Relaxed structures from a DFT study of the gas-phase reaction SiCl3(CH2CH2CH3) + Si(OCH3)(OSiH3)3 → SiCl2(OCH3)(CH2CH2CH3) + SiCl(OSiH3)3; second reactant: a molecular model of a methoxy group, surface modeled: silica

They can include metastable forms and fragments. Learned potentials proposed many of the starting structures.

A free molecule (3 C, 3 Cl, 7 H and 1 Si atoms, singlet), relaxed in ωB97X-D3(BJ):
14
pbc="F F F"
C 1.432 -0.307 -1.528
H 2.506 -0.547 -1.481
H 0.934 -1.103 -2.105
H 1.321 0.634 -2.091
C 0.831 -0.185 -0.128
H 0.984 -1.126 0.426
H 1.368 0.594 0.44
C -0.666 0.15 -0.157
H -1.233 -0.625 -0.702
H -0.847 1.101 -0.688
Si -1.433 0.307 1.512
Cl -0.533 1.785 2.587
Cl -1.251 -1.43 2.56
Cl -3.413 0.751 1.355

A free molecule (4 C, 2 Cl, 10 H, 1 O and 1 Si atoms, singlet), relaxed in ωB97X-D3(BJ):
18
pbc="F F F"
C -1.591 1.148 -2.502
H -0.75 1.675 -2.982
H -2.191 1.9 -1.963
H -2.221 0.723 -3.299
C -1.089 0.062 -1.552
H -1.948 -0.471 -1.111
H -0.522 -0.694 -2.121
C -0.205 0.619 -0.428
H -0.758 1.365 0.17
H 0.674 1.141 -0.844
Si 0.423 -0.656 0.743
Cl 1.531 -2.074 -0.243
Cl -1.127 -1.665 1.631
O 1.336 0.046 1.884
C 1.979 -0.65 2.943
H 2.698 -1.387 2.547
H 1.241 -1.17 3.575
H 2.52 0.086 3.554

The products' complex (4 C, 3 Cl, 19 H, 4 O and 5 Si atoms, singlet), relaxed in ωB97X-D3(BJ):
35
pbc="F F F"
C -2.915 3.537 0.17
H -1.976 4.095 0.021
H -3.238 3.162 -0.815
H -3.677 4.246 0.528
C -2.718 2.386 1.156
H -3.676 1.863 1.313
H -2.426 2.787 2.141
C -1.659 1.38 0.681
H -0.686 1.876 0.535
H -1.937 0.953 -0.297
Si -1.394 -0.022 1.84
Cl 0.715 0.698 -2.046
Cl -0.806 0.652 3.684
Cl -3.131 -1.074 2.129
C 0.145 -2.223 1.974
H 0.92 -2.716 1.371
H -0.709 -2.905 2.102
H 0.558 -1.965 2.961
O -0.258 -1.044 1.276
Si 1.64 -1.059 -1.525
O 2.687 -1.438 -2.692
Si 3.886 -0.639 -3.49
H 4.953 -1.615 -3.813
H 4.431 0.441 -2.628
H 3.344 -0.051 -4.739
O 0.546 -2.227 -1.412
Si -1.078 -2.491 -1.417
H -1.43 -3.173 -2.687
H -1.825 -1.216 -1.328
H -1.423 -3.372 -0.279
O 2.429 -0.828 -0.141
Si 2.617 0.255 1.083
H 1.608 1.336 1.003
H 3.973 0.848 0.965
H 2.509 -0.457 2.376

The reactants' complex (4 C, 3 Cl, 19 H, 4 O and 5 Si atoms, singlet), relaxed in ωB97X-D3(BJ):
35
pbc="F F F"
C 2.011 3.574 -1.757
H 1.719 4.55 -2.175
H 3.112 3.53 -1.739
H 1.656 2.79 -2.446
C 1.431 3.373 -0.357
H 1.761 4.19 0.306
H 0.331 3.443 -0.402
C 1.83 2.022 0.254
H 2.924 1.956 0.382
H 1.527 1.188 -0.402
Si 1.056 1.693 1.89
Cl 1.473 3.185 3.215
Cl 1.704 -0.054 2.707
Cl -0.978 1.591 1.72
C 1.732 -1.827 -0.347
H 2.62 -1.177 -0.371
H 1.721 -2.362 0.617
H 1.8 -2.559 -1.167
O 0.578 -1.01 -0.498
Si -0.917 -1.619 -0.28
O -1.065 -2.996 -1.132
Si -1.622 -4.493 -0.738
H -0.64 -5.191 0.131
H -1.8 -5.257 -1.996
H -2.921 -4.392 -0.024
O -1.975 -0.513 -0.789
Si -2.069 0.895 -1.626
H -3 1.807 -0.921
H -2.589 0.613 -2.988
H -0.733 1.529 -1.739
O -1.179 -1.987 1.275
Si -2.155 -1.679 2.56
H -3.229 -0.729 2.178
H -1.35 -1.12 3.67
H -2.764 -2.963 2.99
